Relaxed structures: amorphous Sb40Se46Te14

A learned potential made each cell by melting and quenching, and DFT then relaxed it at 0 K.

A cell of the glass, with its volume free (Sb40Se46Te14), relaxed in r2SCAN+rVV10:
100
Lattice="14.6739 0 0 0 14.6739 0 0 0 14.6739" pbc="T T T"
Te 9.378 8.224 0.246
Sb 6.562 10.022 0.275
Sb 3.175 8.443 0.387
Sb 6.559 5.825 0.47
Se 13.638 3.074 0.711
Se 4.038 10.811 0.793
Sb 9.055 1.651 0.863
Se 8.072 13.143 0.901
Sb 11.703 9.459 1.065
Se 9.885 4.125 1.271
Sb 5.641 14.202 1.448
Te 0.573 9.104 1.482
Se 2.563 0.89 1.65
Se 4.485 4.816 1.713
Sb 0.276 6.311 1.996
Se 11.044 0.648 2.2
Se 12.378 6.294 2.431
Te 14.093 13.354 2.385
Sb 1.405 3.042 2.619
Sb 11.939 3.143 2.743
Se 6.12 7.826 2.849
Se 10.562 10.928 2.937
Te 7.001 1.169 3.337
Sb 1.549 11.386 3.396
Sb 7.99 5.015 3.525
Sb 8.495 13.303 3.494
Se 6.395 11.742 3.807
Sb 4.38 6.03 4.077
Se 9.624 6.971 4.181
Se 3.174 13.405 4.221
Se 14.399 2.079 4.326
Sb 12.379 12.328 4.303
Sb 7.906 9.101 4.442
Se 0.689 6.675 4.549
Se 3.12 3.353 4.662
Sb 12.798 7.244 4.878
Se 14.239 10.638 5.042
Se 9.396 3.37 5.073
Te 3.137 9.574 5.245
Se 6.23 4.893 5.478
Sb 4.72 12.224 5.921
Sb 1.231 0.085 6.243
Sb 1.186 4.019 6.305
Se 12.453 5.104 6.275
Te 5.573 0.449 6.495
Se 6.445 8.392 6.473
Sb 9.9 5.347 6.735
Se 9.504 10.621 6.696
Sb 11.957 1.526 7.227
Te 9.608 14.565 7.395
Te 13.426 13.738 7.466
Se 14.669 8.015 7.629
Sb 1.587 10.127 7.584
Sb 7.963 2.166 7.705
Te 3.05 5.838 7.662
Se 1.692 2 7.979
Se 2.579 13.109 7.988
Sb 10.949 8.599 8.191
Sb 7.489 10.043 8.169
Sb 4.71 3.77 8.519
Se 10.009 3.61 8.741
Sb 4.356 0.113 9.011
Se 3.567 9.207 9.105
Se 6.368 5.614 9.367
Se 12.766 2.261 9.595
Se 8.804 8.172 9.601
Se 5.804 12.707 9.682
Te 12.011 6.256 9.839
Se 12.077 10.194 9.928
Sb 14.458 0.345 10.148
Sb 14.254 7.927 10.212
Se 0.688 5.406 10.314
Te 7.188 1.716 10.521
Te 0.62 11.588 10.564
Sb 10.356 0.484 10.805
Se 3.468 3.148 10.758
Sb 3.317 10.8 11.142
Sb 7.604 4.44 11.304
Sb 3.124 5.627 11.456
Se 12.558 13.743 11.476
Sb 10.299 9.709 11.896
Se 9.256 13.024 11.878
Sb 6.677 13.28 12.089
Se 0.261 1.891 12.417
Se 6.601 10.678 12.395
Sb 10.92 6.919 12.517
Se 2.254 8.761 12.577
Sb 14.165 4.795 12.674
Te 10.721 2.325 12.99
Se 5.623 4.425 13.043
Se 3.131 13.811 12.968
Sb 14.656 10.527 13.19
Se 13.304 7.337 13.485
Se 5.796 7.829 13.633
Se 1.866 5.12 13.739
Se 11.88 11.149 13.668
Sb 13.05 0.833 13.895
Sb 3.258 1.61 13.878
Se 5.847 1.38 14.32
Te 1.05 12.967 14.398

A cell of the glass, with its volume free (Sb40Se46Te14), relaxed in r2SCAN+rVV10:
100
Lattice="14.8031 0 0 0 14.8031 0 0 0 14.8031" pbc="T T T"
Sb 5.544 8.248 0.089
Sb 12.257 1.156 0.241
Te 4.742 11.133 0.441
Se 9.696 13.858 0.413
Sb 5.287 0.96 0.605
Se 1.658 13.441 0.6
Se 1.735 4.933 0.871
Se 11.593 10.306 1.008
Sb 14.069 12.422 1.174
Se 14.146 8.126 1.339
Se 7.919 10.12 1.504
Se 11.482 3.249 1.742
Se 10.4 6.782 1.827
Sb 1.776 7.347 1.891
Sb 8.867 0.543 2.438
Se 4.512 3.374 2.501
Sb 6.22 5.395 2.483
Se 5.03 7.719 2.621
Sb 1.293 1.244 2.735
Se 6.357 14.544 2.702
Sb 12.842 6.407 2.811
Sb 10.102 9.213 2.861
Sb 3.684 12.59 2.866
Te 13.57 14.66 2.911
Se 1.724 10.859 3.34
Se 9.689 13.207 3.854
Se 14.637 2.901 4.134
Se 8.108 2.843 4.352
Se 1.041 6.635 4.362
Se 12.501 8.345 4.528
Se 2.641 14.776 4.595
Sb 5.527 2.562 4.792
Te 5.27 11.271 4.862
Sb 1.812 4.247 5.102
Se 8.642 6.96 5.221
Se 12.664 11.774 5.341
Sb 0.399 12.989 5.36
Se 5.603 5.079 5.516
Sb 2.912 9.863 5.534
Sb 11.486 14.087 5.573
Te 11.301 4.211 5.746
Sb 8.372 4.618 6.291
Sb 8.147 12.47 6.444
Sb 10.938 7.392 6.478
Se 9.786 9.772 6.933
Te 6.837 0.143 7.028
Se 14.329 0.059 7.058
Se 1.609 11.454 7.2
Te 5.524 8.229 7.297
Se 0.712 4.778 7.422
Sb 3.157 6.233 7.538
Sb 4.417 13.62 7.542
Te 3.247 1.452 7.809
Se 10.121 13.584 7.809
Sb 11.958 2.768 8.092
Sb 11.771 11.021 8.093
Te 13.427 8.66 8.509
Se 6.832 11.34 8.493
Se 9.573 2.527 9.132
Sb 0.704 14.14 9.232
Se 9.284 6.6 9.298
Se 2.171 7.864 9.329
Sb 6.696 5.907 9.436
Se 4.053 4.64 9.512
Te 12.7 5.023 9.605
Sb 4.348 9.249 9.627
Sb 5.062 1.723 9.976
Sb 1.72 3.475 10.103
Se 13.71 12.506 10.178
Se 4.598 13.801 10.236
Sb 0.477 10.405 10.442
Sb 7.152 13.066 10.366
Se 14.265 1.23 10.61
Sb 8.259 9.31 10.727
Se 10.699 10.695 10.715
Sb 9.762 4.506 10.82
Sb 11.917 8.336 11.008
Se 5.789 7.646 11.204
Se 7.17 4.232 11.386
Se 0.911 5.448 11.659
Se 2.404 11.642 11.998
Se 6.916 11.14 12.108
Te 3.297 2.101 12.18
Sb 13.568 3.927 12.181
Te 14.036 9.215 12.661
Sb 0.553 0.042 12.829
Se 11.017 2.279 12.926
Te 9.269 8.107 13.115
Sb 8.458 0.29 13.255
Te 12.98 13.275 13.498
Se 6.083 14.055 13.542
Sb 3.237 5.399 13.613
Se 12.615 5.804 13.675
Se 3.124 8.031 13.728
Sb 9.452 10.733 14.322
Sb 2.074 10.922 14.408
Se 14.769 2.024 14.451
Sb 10.51 4.444 14.463
Se 5.868 5.454 14.619
Te 7.573 2.497 14.785

A cell of the glass, with its volume free (Sb40Se46Te14), relaxed in r2SCAN+rVV10:
100
Lattice="14.7322 0 0 0 14.7322 0 0 0 14.7322" pbc="T T T"
Sb 0.234 6.405 0.282
Sb 11.024 13.885 0.463
Se 6.357 8.403 0.596
Sb 1.461 10.22 0.825
Se 7.286 13.943 0.964
Sb 7.604 1.81 1.094
Sb 8.615 10.445 1.143
Se 8.401 5.267 1.388
Se 11.093 11.461 1.392
Sb 3.007 3.256 1.867
Se 3.838 10.721 1.911
Se 2.485 14.492 1.871
Sb 14.61 14.477 2.139
Se 4.15 5.595 2.33
Te 0.251 3.783 2.747
Sb 7.286 7.111 2.766
Sb 12.372 7.765 2.947
Te 11.419 0.451 2.951
Te 0.585 7.724 3
Se 9.37 8.755 3.024
Te 14.487 11.995 3.386
Sb 9.176 3.72 3.5
Se 6.986 2.313 3.56
Sb 3.162 12.65 3.578
Se 5.421 14.005 3.759
Se 6.319 10.64 4.023
Se 12.061 5.413 4.223
Sb 11.509 12.63 4.292
Sb 4.734 8.754 4.914
Sb 0.774 1.4 5.024
Sb 0.383 5.568 5.022
Te 3.416 2.448 5.149
Se 8.85 13.11 5.08
Se 8.349 5.381 5.319
Te 12.189 9.347 5.302
Se 2.946 6.053 5.678
Se 10.236 1.954 5.948
Sb 7.967 10.489 6.041
Sb 0.177 8.94 6.147
Sb 4.522 14.671 6.087
Sb 10.676 6.046 6.348
Se 3.29 10.28 6.541
Se 14.382 3.135 6.55
Se 12.327 13.637 6.617
Se 6.52 8.095 6.681
Se 6.751 1.014 6.808
Se 1.153 14.412 7.023
Sb 9.886 14.335 7.202
Se 5.453 4.351 7.642
Sb 11.36 3.531 7.741
Se 6.566 11.92 7.731
Sb 2.879 4.693 7.896
Te 14.509 11.145 7.949
Te 14.581 7.24 8.372
Sb 14.142 0.859 8.486
Sb 4.994 9.983 8.513
Sb 11.8 9.489 8.927
Se 3.505 1.107 8.952
Sb 5.892 2.11 9.023
Te 8.835 3.555 9.034
Se 10.167 11.513 9.198
Sb 6.156 6.37 9.708
Te 3.373 6.749 9.88
Te 9.732 7.6 9.912
Sb 0.634 9.436 10.024
Se 11.283 0.441 10.135
Se 11.615 5.867 10.086
Se 3.738 11.778 10.173
Se 0.41 2.697 10.307
Te 14.429 13.244 10.304
Sb 8.831 0.75 11.061
Sb 11.572 12.741 11.056
Sb 2.836 2.292 11.194
Se 13.025 9.798 11.245
Se 6.521 8.693 11.335
Sb 6.647 12.514 11.311
Sb 9.168 4.582 11.652
Te 6.229 4.464 11.803
Se 5.815 0.199 11.974
Se 14.445 5.95 12.212
Sb 3.799 10.236 12.277
Sb 14.367 0.654 12.519
Se 8.992 13.241 12.458
Se 2.216 0.214 12.631
Sb 12.879 3.827 12.714
Sb 12.184 7.31 12.742
Se 9.623 2.323 12.954
Sb 7.866 7.592 13.26
Se 1.809 11.573 13.335
Se 5.806 11.499 13.56
Se 9.645 9.441 13.685
Se 2.378 4.255 14.14
Se 2.307 7.919 14.202
Se 11.528 5.245 14.395
Te 13.75 13.172 14.36
Sb 5.019 14.287 14.404
Se 14.143 2.48 14.543
Sb 4.248 6.039 14.507
Se 5.309 2.267 14.725
Se 13.517 8.613 14.672

A cell of the glass, with its volume free (Sb40Se46Te14), relaxed in r2SCAN+rVV10:
100
Lattice="14.7318 0 0 0 14.7318 0 0 0 14.7318" pbc="T T T"
Te 1.812 12.962 0.236
Sb 2.848 4.182 0.266
Se 3.334 9.069 0.516
Sb 13.703 2.052 0.753
Se 10.733 13.86 1.018
Se 6.053 2.412 1.126
Se 7.333 8.635 1.179
Sb 5.65 6.629 1.298
Sb 8.264 0.888 1.464
Se 10.806 6.996 1.539
Sb 4.668 0.174 1.624
Sb 5.12 10.743 1.652
Se 13.575 4.426 1.786
Te 1.651 2.169 1.859
Se 0.253 7.641 1.96
Se 12.623 10.733 1.951
Se 7.657 5.153 2.148
Sb 10.098 11.55 2.242
Sb 11.012 4.439 2.264
Se 6.774 13.526 2.283
Se 3.143 12.505 2.41
Sb 1.463 9.961 2.543
Sb 8.716 7.409 3.22
Sb 12.896 8.456 3.364
Te 14.223 13.926 3.352
Se 8.596 1.717 3.959
Sb 6.439 3.147 3.992
Se 3.537 9.25 3.989
Te 4.013 5.415 4.338
Se 10.275 13.305 4.399
Se 10.301 9.62 4.522
Se 6.949 10.844 4.614
Se 4.392 1.363 4.782
Se 11.943 2.031 4.807
Sb 1.68 7.342 4.919
Se 14.676 9.68 4.98
Sb 12.734 12.228 4.994
Sb 2.4 3.119 5.127
Se 10.474 5.854 5.267
Sb 14.195 0.991 5.567
Se 0.083 5.127 5.613
Sb 5.096 12.316 5.787
Sb 9.063 11.38 5.938
Se 6.977 7.513 5.959
Sb 12.045 4.068 6.5
Te 7.111 3.629 6.838
Sb 5.214 5.744 6.953
Se 6.768 13.847 7.017
Sb 2.309 10.411 7.073
Se 13.287 13.786 7.076
Te 2.537 14.145 7.298
Sb 8.86 6.325 7.351
Se 2.617 7.803 7.353
Sb 4.949 1.017 7.595
Se 2.971 3.602 7.698
Se 10.036 8.765 7.915
Se 4.735 10.841 7.93
Sb 0.679 5.058 8.17
Se 10.343 3.207 8.399
Sb 10.335 0.184 8.661
Se 14.203 2.758 8.684
Sb 7.84 9.741 8.946
Se 12.649 6.11 8.978
Se 0.822 10.811 9.223
Se 8.075 1.115 9.571
Se 6.789 7.401 9.568
Te 9.786 12.302 9.945
Sb 2.858 13.156 9.958
Sb 12.251 3.759 10.144
Se 5.185 4.029 10.229
Se 4.61 0.453 10.328
Sb 1.281 8.405 10.365
Sb 13.526 13.261 10.445
Sb 7.185 13.574 10.442
Sb 10.74 7.424 10.49
Se 11.928 0.65 10.742
Se 12.157 9.577 10.701
Sb 2.919 2.85 10.867
Se 3.735 8.861 11.058
Se 0.953 14.542 11.149
Se 8.727 4.62 11.312
Se 1.783 5.265 11.328
Te 7.878 8.729 11.611
Sb 6.519 3.588 12.432
Se 11.707 6.514 12.842
Se 14.393 2.587 13.05
Sb 2.84 10.442 13.009
Te 0.501 8.624 13.063
Te 13.32 12.404 13.143
Te 7.51 14.618 13.096
Sb 10.169 13.271 13.193
Se 3.717 2.375 13.335
Te 5.435 6.118 13.259
Sb 12.3 9.69 13.302
Sb 0.397 5.047 13.505
Sb 9.341 5.704 13.597
Sb 4.281 13.858 13.638
Te 9.442 10.601 13.783
Se 5.434 11.508 13.818
Te 10.274 3.171 14.549

A cell of the glass, with its volume free (Sb40Se46Te14), relaxed in r2SCAN+rVV10:
100
Lattice="14.6997 0 0 0 14.6997 0 0 0 14.6997" pbc="T T T"
Se 12.644 9.914 0.012
Se 10.431 1.049 0.173
Te 10.694 5.593 0.325
Se 0.755 12.561 0.503
Sb 11.408 12.113 0.614
Sb 1.775 9.772 0.767
Sb 3.159 13.585 0.925
Se 14.597 5.487 1.372
Se 6.835 9.087 1.473
Sb 1.697 2.437 1.664
Te 4.24 4.042 1.7
Te 3.071 7.409 1.804
Te 13.552 0.686 1.946
Se 6.46 13.406 1.885
Sb 12.579 8.154 1.983
Sb 12.392 4.205 2.058
Sb 6.09 1.885 2.257
Se 8.277 3.32 2.339
Sb 8.111 11.483 2.266
Se 3.418 11.394 2.938
Se 2.799 0.471 3.028
Te 10.289 9.214 3.273
Sb 4.979 8.809 3.437
Se 14.385 9.331 3.582
Sb 9.346 6.516 3.661
Se 14.16 13.714 3.815
Se 10.036 13.514 3.937
Se 6.038 6.362 4.043
Sb 12.138 11.917 3.967
Se 11.925 5.875 4.079
Te 1.064 3.597 4.401
Sb 5.453 13.234 4.433
Se 11.716 2.009 4.723
Sb 1.011 7.345 4.743
Se 6.818 11.084 5.032
Sb 1.972 11.355 5.087
Sb 3.922 3.867 5.345
Se 7.143 0.105 5.793
Sb 1.164 1.192 5.946
Se 2.744 8.982 5.856
Sb 12.905 3.876 6.22
Se 9.102 6.922 6.225
Sb 8.856 12.907 6.246
Sb 9.691 2.372 6.26
Sb 6.5 6.799 6.556
Te 11.99 11.143 6.68
Se 3.266 5.911 6.779
Se 3.66 12.578 6.765
Se 3.526 1.804 6.93
Te 13.951 7.177 7.046
Te 6.483 4.018 7.263
Sb 13.906 13.058 7.501
Se 14.189 2.075 7.736
Sb 5.118 10.639 7.844
Se 10.944 3.963 7.912
Te 10.362 0.189 7.983
Se 0.899 11.374 8.499
Sb 0.834 5.613 8.814
Se 9.154 9.385 8.915
Se 6.902 12.141 9.024
Sb 4.23 4.342 9.091
Sb 10.759 7.374 9.224
Se 4.43 14.564 9.557
Sb 1.858 0.039 9.658
Se 1.548 7.903 9.792
Sb 8.215 1.107 9.861
Se 13.051 13.494 9.921
Se 5.153 6.515 10.143
Se 3.782 10.523 10.127
Se 13.396 5.199 10.378
Te 12.643 9.002 10.579
Sb 13.736 2.625 10.823
Se 1.649 2.368 10.865
Se 5.745 2.833 10.906
Sb 7.353 5.056 10.888
Sb 10.344 10.643 10.883
Sb 14.595 11.583 10.885
Sb 5.181 12.507 11.028
Se 9.576 2.911 11.145
Se 9.827 6.632 11.594
Se 8.664 14.013 11.679
Se 1.737 13.278 11.814
Te 6.84 9.439 11.907
Sb 2.672 7.517 12.124
Sb 10.866 0.585 12.385
Se 1.865 5.131 12.73
Sb 9.371 8.873 13.005
Se 12.246 12.922 13.023
Se 13.54 3.05 13.44
Sb 14.057 5.659 13.414
Se 0.633 8.615 13.353
Sb 4.722 3.531 13.454
Te 6.78 5.543 13.642
Sb 14.655 14.693 13.916
Se 3.758 10.738 14.008
Se 2.481 1.034 14.073
Sb 5.222 8.596 14.07
Te 6.324 1.294 14.187
Se 9.017 11.717 14.424
Sb 8.899 3.205 14.477

A cell of the glass, with its volume free (Sb40Se46Te14), relaxed in r2SCAN+rVV10:
100
Lattice="14.7213 0 0 0 14.7213 0 0 0 14.7213" pbc="T T T"
Sb 11.008 7.537 0.098
Se 1.499 10.067 0.086
Sb 7.088 7.039 0.317
Se 14.034 13.617 0.432
Sb 9.015 3.314 0.47
Sb 9.232 11.098 0.483
Te 2.81 4.919 0.582
Se 4.98 11.803 0.744
Sb 13.347 11.098 0.954
Sb 0.382 6.745 1.106
Te 4.485 1.429 1.209
Sb 1.875 14.143 1.161
Se 0.395 1.669 1.317
Se 5.211 8.476 1.404
Sb 12.62 3.391 1.539
Se 9.026 8.16 1.682
Te 6.667 4.653 1.83
Se 10.537 4.936 1.913
Sb 7.474 13.577 1.909
Te 12.768 8.16 2.215
Te 11.096 12.27 2.296
Sb 2.354 10.467 2.559
Se 8.594 1.129 2.692
Sb 1.866 3.255 2.828
Se 14.643 5.098 3.129
Sb 4.32 6.755 3.146
Se 14.642 11.016 3.335
Se 1.913 7.961 3.352
Se 11.505 2.041 3.786
Sb 13.485 0.403 3.984
Te 2.439 14.434 4.031
Te 6.023 13.273 4.3
Sb 7.014 2.086 4.558
Se 8.521 10.033 4.686
Se 10.605 7.063 4.976
Sb 11.148 9.591 5.068
Se 8.455 4.251 5.157
Se 5.551 7.94 5.152
Sb 8.623 12.582 5.257
Te 0.175 2.316 5.548
Sb 12.62 4.166 5.604
Te 3.383 4.726 5.787
Te 3.13 10.933 5.829
Sb 0.657 12.413 5.827
Se 12.485 13.694 6.03
Se 8.458 0.872 6.424
Se 14.091 10.162 6.702
Sb 3.791 2.078 6.888
Sb 5.571 6.065 6.947
Sb 8.892 7.846 6.858
Sb 1.609 8.918 7.139
Se 13.82 5.96 7.323
Sb 9 3.411 7.574
Se 11.57 2.921 7.664
Se 10.654 9.571 7.688
Se 4.833 13.883 7.701
Se 8.237 12.362 7.899
Sb 13.393 0.214 8.185
Se 5.722 2.771 8.472
Sb 5.829 11.516 8.501
Se 0.844 13.413 8.512
Sb 6.974 0.274 8.592
Se 3.745 6.949 8.632
Se 1.927 2.24 8.686
Se 9.677 5.966 8.683
Se 7.279 8.924 9.236
Sb 12.28 5.708 9.31
Sb 14.107 11.332 9.556
Te 2.093 10.144 9.738
Te 11.617 13.251 9.672
Te 12.363 8.52 10.114
Sb 3.129 3.847 10.31
Sb 1.057 7.346 10.721
Sb 4.763 8.161 10.739
Se 10.121 1.664 10.785
Se 6.192 12.523 10.891
Se 0.649 4.52 11.053
Sb 8.191 3.403 11.28
Sb 8.365 7.719 11.265
Se 6.296 6.155 11.487
Sb 8.47 11.379 11.485
Te 14.096 1.217 11.593
Se 14.59 11.947 12.06
Se 3.351 2.053 12.203
Sb 11.885 2.983 12.224
Se 13.834 8.091 12.239
Se 2.943 7.106 12.442
Sb 12.684 13.611 12.453
Se 3.046 13.445 12.91
Se 7.158 1.72 12.969
Se 9.453 4.921 13.012
Se 7.305 9.503 12.951
Sb 3.525 10.982 13.393
Se 9.01 13.071 13.363
Sb 0.933 3.39 13.498
Se 11.102 9.996 13.685
Sb 5.131 3.277 13.831
Se 13.574 5.041 14.143
Sb 5.514 14.013 14.277
Se 11.364 1.693 14.451
